Relaxed structures from a DFT study of gaseous SbCl3(NH3); name: amminetrichloroantimony

They can include metastable forms and fragments. An ion may have rearranged or come apart. Learned potentials proposed many of the starting structures.

The neutral form of SbCl3(NH3) (3 Cl, 3 H, 1 N and 1 Sb atoms, singlet), relaxed in ωB97X-D3(BJ):
8
pbc="F F F"
Sb -0.193 -1.277 -0.492
Cl -1.705 -3.069 -0.802
Cl -1.68 0.304 -1.365
Cl -0.734 -1.033 1.77
N 0.993 1.026 0.142
H 1.768 0.934 0.79
H 1.298 1.578 -0.653
H 0.252 1.536 0.61

The cation of SbCl3(NH3) (3 Cl, 3 H, 1 N and 1 Sb atoms, charge +1, doublet), relaxed in ωB97X-D3(BJ):
8
pbc="F F F"
Sb -0.151 -0.559 1.169
Cl 0.029 1.596 2.012
Cl 1.778 -1.734 0.642
Cl -2.19 -1.295 0.343
N 0.102 0.382 -0.8
H -0.642 1.059 -0.974
H 0.997 0.871 -0.852
H 0.076 -0.32 -1.54

The anion of SbCl3(NH3) (3 Cl, 3 H, 1 N and 1 Sb atoms, charge -1, doublet), relaxed in ωB97X-D3(BJ):
8
pbc="F F F"
Sb -1.417 -1.322 0.02
Cl -2.09 -2.023 -2.348
Cl -1.872 0.936 -0.538
Cl -0.684 -0.564 2.392
N 1.745 0.931 0.158
H 1.297 0.649 1.027
H 0.997 1.321 -0.407
H 2.024 0.071 -0.303

The neutral form of SbCl2(NH3) (2 Cl, 3 H, 1 N and 1 Sb atoms, doublet), relaxed in ωB97X-D3(BJ):
7
pbc="F F F"
Sb 0.441 1.266 -0.812
Cl 1.655 2.401 -2.5
Cl 1.239 -0.853 -1.426
N -0.749 -0.494 1.03
H 0.019 -0.915 1.542
H -1.163 -1.226 0.464
H -1.441 -0.179 1.701

The cation of SbCl2(NH3) (2 Cl, 3 H, 1 N and 1 Sb atoms, charge +1, singlet), relaxed in ωB97X-D3(BJ):
7
pbc="F F F"
Sb -0.264 0.511 -1.405
Cl 1.224 2.04 -0.594
Cl 1.17 -1.225 -1.778
N -0.52 -0.238 0.687
H 0.414 -0.393 1.07
H -1.024 -1.125 0.729
H -0.998 0.43 1.292

The anion of SbCl2(NH3) (2 Cl, 3 H, 1 N and 1 Sb atoms, charge -1, singlet), relaxed in ωB97X-D3(BJ):
7
pbc="F F F"
Sb -1.322 0.614 1.846
Cl 0.805 1.739 1.458
Cl -0.437 -1.653 1.704
N 0.283 -0.209 -1.568
H 0.35 -1.073 -1.036
H 0.944 0.415 -1.112
H -0.622 0.167 -1.293
